Relaxed structures: P-3m1 BaMg2Bi2(0001) on Fm-3m CaO(100)

5 cells of BaMg2Bi2(0001) on 9 of CaO(100), with [11-20] along [001]; the film is strained by +2.5% and −1.4% in the plane and −0.3% along its normal. The learned potential PET-MAD placed the film on the substrate, for up to three pairs of terminations. DFT then relaxed up to 6 Å on each side of the interface, with the rest of the substrate held and the rest of the film rigid, and the same atoms of each slab alone.

The interface (15 Ba, 30 Bi, 72 Ca, 30 Mg and 72 O atoms), relaxed in r2SCAN+rVV10:
219
Lattice="3.3892 3.3892 0 -16.9459 13.5567 0 0 0 56" pbc="T T F"
Ca -1.694 1.692 7.231
Ca -5.083 5.081 7.231
Ca -1.694 5.081 7.231
Ca -8.472 8.47 7.231
Ca -5.083 8.47 7.231
Ca -11.861 11.859 7.231
Ca -8.472 11.859 7.231
Ca -15.25 15.248 7.231
Ca -11.861 15.248 7.231
O -3.39 3.386 7.262
O -0.001 3.386 7.262
O 3.389 3.386 7.262
O -6.779 6.775 7.262
O -3.39 6.775 7.262
O -10.168 10.165 7.262
O -6.779 10.165 7.262
O -13.557 13.554 7.262
O -10.168 13.554 7.262
Ca 0.001 -0.001 9.597
O -1.695 1.694 9.607
O 1.694 1.694 9.607
Ca -3.389 3.388 9.597
Ca 0.001 3.388 9.597
O -5.085 5.084 9.607
O -1.695 5.084 9.607
Ca -6.778 6.777 9.597
Ca -3.389 6.777 9.597
O -8.474 8.473 9.607
O -5.085 8.473 9.607
Ca -10.167 10.166 9.597
Ca -6.778 10.166 9.597
O -11.863 11.862 9.607
O -8.474 11.862 9.607
Ca -13.556 13.556 9.597
Ca -10.167 13.556 9.597
O -11.863 15.251 9.607
O 0 0 11.989
Ca -1.695 1.695 11.989
Ca 1.695 1.695 11.989
O -3.389 3.389 11.989
O 0 3.389 11.989
Ca -5.084 5.084 11.989
Ca -1.695 5.084 11.989
O -6.778 6.778 11.989
O -3.389 6.778 11.989
Ca -8.473 8.473 11.989
Ca -5.084 8.473 11.989
O -10.168 10.167 11.989
O -6.778 10.168 11.989
Ca -11.862 11.862 11.989
Ca -8.473 11.862 11.989
O -13.557 13.557 11.989
O -10.168 13.557 11.989
Ca -11.862 15.251 11.989
Ca 0 0 14.385
O -1.695 1.695 14.385
O 1.695 1.695 14.385
Ca -3.389 3.389 14.385
Ca 0 3.389 14.385
O -5.084 5.084 14.385
O -1.695 5.084 14.385
Ca -6.778 6.778 14.385
Ca -3.389 6.778 14.385
O -8.473 8.473 14.385
O -5.084 8.473 14.385
Ca -10.168 10.167 14.385
Ca -6.778 10.168 14.385
O -11.862 11.862 14.385
O -8.473 11.862 14.385
Ca -13.557 13.557 14.385
Ca -10.168 13.557 14.385
O -11.862 15.251 14.385
O 0 0 16.782
Ca -1.695 1.695 16.782
Ca 1.695 1.695 16.782
O -3.389 3.389 16.782
O 0 3.389 16.782
Ca -5.084 5.084 16.782
Ca -1.695 5.084 16.782
O -6.778 6.778 16.782
O -3.389 6.778 16.782
Ca -8.473 8.473 16.782
Ca -5.084 8.473 16.782
O -10.168 10.167 16.782
O -6.778 10.168 16.782
Ca -11.862 11.862 16.782
Ca -8.473 11.862 16.782
O -13.557 13.557 16.782
O -10.168 13.557 16.782
Ca -11.862 15.251 16.782
Ca 0 0 19.178
O -1.695 1.695 19.178
O 1.695 1.695 19.178
Ca -3.389 3.389 19.178
Ca 0 3.389 19.178
O -5.084 5.084 19.178
O -1.695 5.084 19.178
Ca -6.778 6.778 19.178
Ca -3.389 6.778 19.178
O -8.473 8.473 19.178
O -5.084 8.473 19.178
Ca -10.168 10.167 19.178
Ca -6.778 10.168 19.178
O -11.862 11.862 19.178
O -8.473 11.862 19.178
Ca -13.557 13.557 19.178
Ca -10.168 13.557 19.178
O -11.862 15.251 19.178
Ca -5.086 5.087 21.525
O -3.354 6.743 21.547
O -6.804 6.804 21.547
Ca -5.042 8.431 21.515
O -13.537 13.537 21.538
Ca -15.248 15.248 21.54
Ca -11.887 15.277 21.513
O -0.029 0.03 21.556
Ca -1.687 1.687 21.585
O -3.373 3.373 21.596
O -0.019 3.408 21.594
Ca -1.699 5.088 21.583
Ca -8.456 8.456 21.578
O -6.798 10.188 21.584
Ca -11.893 11.893 21.603
Ca -8.475 11.866 21.619
O -10.136 13.526 21.647
O -10.179 10.18 21.672
O -5.098 5.099 23.744
O -5.029 8.419 23.725
O -11.893 15.283 23.694
O -15.248 15.249 23.787
Ca 0.078 3.312 23.941
Ca -3.491 3.493 23.942
Ca -6.63 10.021 23.898
Ca -6.676 6.677 23.98
Ca -3.433 6.823 24.047
Ca -10.207 10.208 24.016
Ca -13.656 13.657 23.976
Ca -13.482 16.872 24.05
O -1.719 1.72 24.086
O -1.674 5.064 24.147
O -8.463 8.464 24.069
Ca -10.313 13.704 24.052
O -8.406 11.796 24.187
O -11.918 11.919 24.186
Mg -1.818 1.819 26.067
Mg -8.384 8.386 26.078
Mg -1.626 5.017 26.23
Mg -8.18 11.571 26.181
Mg -12.165 12.167 26.284
Bi -11.572 14.963 27.021
Bi -4.214 4.216 27.138
Bi -5.876 9.268 27.099
Bi 0.412 2.978 27.279
Bi -10.324 10.326 27.457
Ba -3.654 7.046 29.211
Ba -14.415 14.417 29.18
Ba -9.771 13.163 29.522
Ba -2.3 2.302 29.584
Ba -8.348 8.351 29.626
Bi -0.264 0.266 31.626
Bi -1.619 5.011 31.626
Bi -6.364 6.367 31.626
Bi -7.72 11.112 31.626
Bi -12.465 12.467 31.626
Mg 0.401 2.991 32.553
Mg -4.344 4.347 32.553
Mg -5.7 9.092 32.553
Mg -10.445 10.447 32.553
Mg -11.8 15.192 32.553
Mg -0.246 0.251 34.569
Mg -1.602 4.995 34.569
Mg -6.347 6.351 34.569
Mg -7.703 11.096 34.569
Mg -12.447 12.452 34.569
Bi 0.417 2.976 35.496
Bi -4.328 4.332 35.496
Bi -5.684 9.076 35.496
Bi -10.428 10.432 35.496
Bi -11.784 15.177 35.496
Ba -2.296 2.299 37.675
Ba -3.651 7.044 37.675
Ba -8.396 8.399 37.675
Ba -9.752 13.144 37.675
Ba -14.497 14.5 37.675
Bi -0.264 0.266 39.852
Bi -1.619 5.011 39.852
Bi -6.364 6.367 39.852
Bi -7.72 11.112 39.852
Bi -12.465 12.467 39.852
Mg 0.401 2.991 40.779
Mg -4.344 4.347 40.779
Mg -5.7 9.092 40.779
Mg -10.445 10.447 40.779
Mg -11.8 15.192 40.779
Mg -0.246 0.251 42.795
Mg -1.602 4.995 42.795
Mg -6.347 6.351 42.795
Mg -7.703 11.096 42.795
Mg -12.447 12.452 42.795
Bi 0.417 2.976 43.722
Bi -4.328 4.332 43.722
Bi -5.684 9.076 43.722
Bi -10.428 10.432 43.722
Bi -11.784 15.177 43.722
Ba -2.305 2.314 45.917
Ba -3.661 7.059 45.917
Ba -8.406 8.415 45.917
Ba -9.761 13.16 45.917
Ba -14.506 14.515 45.917
Bi -0.276 0.279 48.211
Bi -1.632 5.024 48.211
Bi -6.377 6.38 48.211
Bi -7.733 11.125 48.211
Bi -12.477 12.48 48.211
Mg 0.378 3.013 48.748
Mg -4.367 4.369 48.748
Mg -5.722 9.114 48.748
Mg -10.467 10.469 48.748
Mg -11.823 15.214 48.748

The strained slab of P-3m1 BaMg2Bi2(0001) alone (15 Ba, 30 Bi and 30 Mg atoms), relaxed in r2SCAN+rVV10:
75
Lattice="3.3892 3.3892 0 -16.9459 13.5567 0 0 0 35.84" pbc="T T F"
Mg -0.22 0.225 6.823
Mg -1.575 4.969 6.822
Mg -6.32 6.325 6.823
Mg -7.676 11.07 6.822
Mg -12.421 12.425 6.822
Bi 0.44 2.954 7.386
Bi -4.305 4.31 7.387
Bi -5.661 9.055 7.387
Bi -10.405 10.411 7.387
Bi -11.761 15.155 7.387
Ba -2.274 2.278 9.694
Ba -3.629 7.024 9.694
Ba -8.375 8.379 9.693
Ba -9.73 13.124 9.694
Ba -14.476 14.48 9.693
Bi -0.26 0.268 11.873
Bi -1.615 5.013 11.873
Bi -6.36 6.368 11.873
Bi -7.716 11.113 11.873
Bi -12.461 12.469 11.873
Mg 0.405 2.992 12.8
Mg -4.34 4.348 12.8
Mg -5.696 9.093 12.8
Mg -10.441 10.449 12.8
Mg -11.796 15.194 12.8
Mg -0.242 0.252 14.816
Mg -1.598 4.997 14.816
Mg -6.343 6.353 14.816
Mg -7.699 11.097 14.816
Mg -12.443 12.453 14.816
Bi 0.421 2.977 15.743
Bi -4.324 4.333 15.743
Bi -5.679 9.078 15.743
Bi -10.424 10.434 15.743
Bi -11.78 15.178 15.743
Ba -2.291 2.3 17.922
Ba -3.647 7.045 17.922
Ba -8.392 8.401 17.922
Ba -9.748 13.145 17.922
Ba -14.493 14.501 17.922
Bi -0.26 0.268 20.099
Bi -1.615 5.013 20.099
Bi -6.36 6.368 20.099
Bi -7.716 11.113 20.099
Bi -12.461 12.469 20.099
Mg 0.405 2.992 21.026
Mg -4.34 4.348 21.026
Mg -5.696 9.093 21.026
Mg -10.441 10.449 21.026
Mg -11.796 15.194 21.026
Mg -0.242 0.252 23.042
Mg -1.598 4.997 23.042
Mg -6.343 6.353 23.042
Mg -7.699 11.097 23.042
Mg -12.443 12.453 23.042
Bi 0.421 2.977 23.969
Bi -4.324 4.333 23.969
Bi -5.679 9.078 23.969
Bi -10.424 10.434 23.969
Bi -11.78 15.178 23.969
Ba -2.301 2.316 26.164
Ba -3.657 7.061 26.164
Ba -8.402 8.416 26.164
Ba -9.757 13.161 26.164
Ba -14.502 14.517 26.164
Bi -0.272 0.281 28.458
Bi -1.628 5.025 28.458
Bi -6.373 6.381 28.458
Bi -7.729 11.126 28.458
Bi -12.473 12.482 28.458
Mg 0.382 3.014 28.995
Mg -4.362 4.37 28.995
Mg -5.718 9.115 28.995
Mg -10.463 10.47 28.995
Mg -11.819 15.215 28.995
